Relaxed structures: R-3m RbNdO2(0001) on P63mc ZnO(10-10)

6 cells of RbNdO2(0001) on 4 of ZnO(10-10), with [1-100] along [1-210]; the film is strained by +2.7% and −4.6% in the plane and +1.0% along its normal. The learned potential PET-MAD placed the film on the substrate, for up to three pairs of terminations. DFT then relaxed up to 6 Å on each side of the interface, with the rest of the substrate held and the rest of the film rigid, and the same atoms of each slab alone.

The interface (18 Nd, 100 O, 18 Rb and 64 Zn atoms), relaxed in r2SCAN+rVV10:
200
Lattice="6.4641 0 0 0 10.4037 0 0 0 56" pbc="T T F"
O 1.613 3.217 6.833
O 4.845 3.217 6.833
O 1.613 8.418 6.833
O 4.845 8.418 6.833
Zn 1.609 5.027 7.157
Zn 4.841 5.027 7.157
Zn 1.609 10.229 7.157
Zn 4.841 10.229 7.157
Zn 3.229 2.608 7.635
Zn 6.461 2.608 7.635
Zn 3.229 7.809 7.635
Zn 6.461 7.809 7.635
O 3.225 0.644 7.762
O 6.457 0.644 7.762
O 3.225 5.846 7.762
O 6.457 5.846 7.762
O 3.231 3.235 9.591
O 6.463 3.235 9.591
O 3.231 8.436 9.591
O 6.463 8.436 9.591
Zn 3.231 5.194 9.664
Zn 6.463 5.194 9.664
Zn 3.231 10.396 9.664
Zn 6.463 10.396 9.664
O 1.615 0.644 10.54
O 4.847 0.644 10.54
Zn 1.615 2.624 10.509
Zn 4.847 2.624 10.509
O 1.615 5.846 10.54
O 4.847 5.846 10.54
Zn 1.615 7.826 10.509
Zn 4.847 7.826 10.509
Zn 1.616 0.002 12.395
Zn 4.848 0.002 12.395
O 1.616 3.228 12.395
O 4.848 3.228 12.395
Zn 1.616 5.204 12.395
Zn 4.848 5.204 12.395
O 1.616 8.43 12.395
O 4.848 8.43 12.395
O 0 0.627 13.328
O 3.232 0.627 13.328
Zn 0 2.603 13.328
Zn 3.232 2.603 13.328
O 0 5.829 13.328
O 3.232 5.829 13.328
Zn 0 7.805 13.328
Zn 3.232 7.805 13.328
Zn 0 0.002 15.194
Zn 3.232 0.002 15.194
O 0 3.228 15.194
O 3.232 3.228 15.194
Zn 0 5.204 15.194
Zn 3.232 5.204 15.194
O 0 8.43 15.194
O 3.232 8.43 15.194
O 1.616 0.627 16.127
O 4.848 0.627 16.127
Zn 1.616 2.603 16.127
Zn 4.848 2.603 16.127
O 1.616 5.829 16.127
O 4.848 5.829 16.127
Zn 1.616 7.805 16.127
Zn 4.848 7.805 16.127
Zn 1.616 0.002 17.993
Zn 4.848 0.002 17.993
O 1.616 3.228 17.993
O 4.848 3.228 17.993
Zn 1.616 5.204 17.993
Zn 4.848 5.204 17.993
O 1.616 8.43 17.993
O 4.848 8.43 17.993
O 0 0.627 18.926
O 3.232 0.627 18.926
Zn 0 2.603 18.926
Zn 3.232 2.603 18.926
O 0 5.829 18.926
O 3.232 5.829 18.926
Zn 0 7.805 18.926
Zn 3.232 7.805 18.926
Zn 0 0.002 20.792
Zn 3.232 0.002 20.792
O 0 3.228 20.792
O 3.232 3.228 20.792
Zn 0 5.204 20.792
Zn 3.232 5.204 20.792
O 0 8.43 20.792
O 3.232 8.43 20.792
O 1.616 0.627 21.725
O 4.848 0.627 21.725
Zn 1.616 2.603 21.725
Zn 4.848 2.603 21.725
O 1.616 5.829 21.725
O 4.848 5.829 21.725
Zn 1.616 7.805 21.725
Zn 4.848 7.805 21.725
Zn 1.603 0.015 23.597
Zn 4.862 0.016 23.597
O 1.618 3.235 23.595
O 4.847 3.234 23.595
Zn 1.6 5.215 23.593
Zn 4.864 5.215 23.594
O 1.615 8.438 23.593
O 4.849 8.439 23.592
Zn 0.001 2.564 24.436
Zn 3.232 2.57 24.445
Zn -0.001 7.769 24.437
Zn 3.233 7.78 24.441
O 3.232 0.609 24.537
O 3.232 5.817 24.522
O 0.001 0.605 24.584
O 0 5.809 24.582
O 0.002 3.192 26.364
O 3.231 3.176 26.396
Zn 3.232 5.147 26.396
O 3.234 8.373 26.391
O 6.462 8.391 26.368
Zn 3.234 10.343 26.426
Zn 0.002 5.15 26.526
Zn 0.001 10.351 26.529
Zn 1.598 2.337 26.934
Zn 4.867 2.343 26.932
Zn 1.598 7.535 26.926
Zn 4.866 7.531 26.933
O 1.65 5.734 27.347
O 4.816 5.729 27.346
O 1.645 0.533 27.354
O 4.822 0.539 27.353
Rb 3.229 4.831 29.827
Rb 3.247 1.278 29.889
Rb 3.209 8.296 29.922
O 4.38 3.063 31.714
O 4.365 6.552 31.72
O 4.361 9.992 31.739
O 1.33 1.324 31.848
O 1.33 4.806 31.835
O 1.335 8.275 31.837
Nd 5.623 1.334 32.817
Nd 5.622 4.802 32.797
Nd 5.623 8.268 32.825
Nd 2.361 3.07 33.022
Nd 2.357 6.532 33.042
Nd 2.353 10.005 33.066
O 0.172 3.071 34.115
O 0.171 6.534 34.124
O 0.167 10.002 34.137
O 3.503 1.34 34.215
O 3.505 4.8 34.205
O 3.501 8.265 34.223
Rb 1.337 1.334 36.214
Rb 4.569 3.068 36.214
Rb 1.337 4.801 36.214
Rb 4.569 6.535 36.214
Rb 1.337 8.269 36.214
Rb 4.569 10.003 36.214
O 5.615 1.335 38.291
O 2.383 3.069 38.291
O 5.615 4.803 38.291
O 2.383 6.537 38.291
O 5.615 8.271 38.291
O 2.383 10.005 38.291
Nd 3.492 1.334 39.504
Nd 0.26 3.068 39.504
Nd 3.492 4.802 39.504
Nd 0.26 6.536 39.504
Nd 3.492 8.27 39.504
Nd 0.26 10.004 39.504
O 1.368 1.334 40.717
O 4.6 3.068 40.717
O 1.368 4.802 40.717
O 4.6 6.536 40.717
O 1.368 8.27 40.717
O 4.6 10.004 40.717
Rb 5.647 1.334 42.795
Rb 2.415 3.068 42.795
Rb 5.647 4.801 42.795
Rb 2.415 6.535 42.795
Rb 5.647 8.269 42.795
Rb 2.415 10.003 42.795
O 3.463 1.332 44.775
O 3.463 4.8 44.775
O 3.463 8.268 44.775
O 0.356 3.065 44.855
O 0.356 6.533 44.855
O 0.356 10.001 44.855
Nd 4.634 3.064 45.956
Nd 4.634 6.532 45.956
Nd 4.634 10 45.956
Nd 1.374 1.331 46.231
Nd 1.374 4.799 46.231
Nd 1.374 8.267 46.231
O 5.663 1.329 47.208
O 5.663 4.797 47.208
O 5.663 8.265 47.208
O 2.631 3.065 47.37
O 2.631 6.533 47.37
O 2.631 10.001 47.37
Rb 3.818 1.333 49.173
Rb 3.818 4.801 49.173
Rb 3.818 8.269 49.173

The strained slab of R-3m RbNdO2(0001) alone (18 Nd, 36 O and 18 Rb atoms), relaxed in r2SCAN+rVV10:
72
Lattice="6.4641 0 0 0 10.4037 0 0 0 33.6" pbc="T T F"
Rb 3.217 1.335 7.258
Rb 3.218 4.803 7.258
Rb 3.219 8.271 7.258
O 4.375 3.069 8.967
O 4.375 6.537 8.967
O 4.375 10.005 8.967
O 1.345 1.335 9.106
O 1.345 4.803 9.106
O 1.345 8.271 9.106
Nd 5.632 1.336 10.109
Nd 5.632 4.803 10.109
Nd 5.632 8.271 10.109
Nd 2.36 3.07 10.352
Nd 2.36 6.537 10.352
Nd 2.36 10.005 10.352
O 0.182 3.07 11.403
O 0.182 6.537 11.403
O 0.182 10.005 11.403
O 3.529 1.335 11.482
O 3.529 4.803 11.481
O 3.529 8.271 11.481
Rb 1.353 1.335 13.512
Rb 4.585 3.069 13.512
Rb 1.353 4.803 13.512
Rb 4.585 6.537 13.512
Rb 1.353 8.271 13.512
Rb 4.585 10.005 13.512
O 5.631 1.336 15.59
O 2.399 3.07 15.59
O 5.631 4.804 15.59
O 2.399 6.538 15.59
O 5.631 8.272 15.59
O 2.399 10.006 15.59
Nd 3.507 1.335 16.803
Nd 0.276 3.069 16.803
Nd 3.507 4.803 16.803
Nd 0.276 6.537 16.803
Nd 3.507 8.271 16.803
Nd 0.276 10.005 16.803
O 1.383 1.335 18.016
O 4.615 3.069 18.016
O 1.383 4.803 18.016
O 4.615 6.537 18.016
O 1.383 8.271 18.016
O 4.615 10.005 18.016
Rb 5.662 1.335 20.094
Rb 2.43 3.069 20.094
Rb 5.662 4.803 20.094
Rb 2.43 6.537 20.094
Rb 5.662 8.271 20.094
Rb 2.43 10.005 20.094
O 3.478 1.333 22.073
O 3.478 4.801 22.073
O 3.478 8.269 22.073
O 0.372 3.066 22.154
O 0.372 6.534 22.154
O 0.372 10.002 22.154
Nd 4.649 3.065 23.255
Nd 4.649 6.533 23.255
Nd 4.649 10.001 23.255
Nd 1.39 1.332 23.53
Nd 1.39 4.8 23.53
Nd 1.39 8.268 23.53
O 5.679 1.331 24.507
O 5.679 4.798 24.507
O 5.679 8.266 24.507
O 2.646 3.067 24.669
O 2.646 6.534 24.669
O 2.646 10.002 24.669
Rb 3.834 1.334 26.472
Rb 3.834 4.802 26.472
Rb 3.834 8.27 26.472
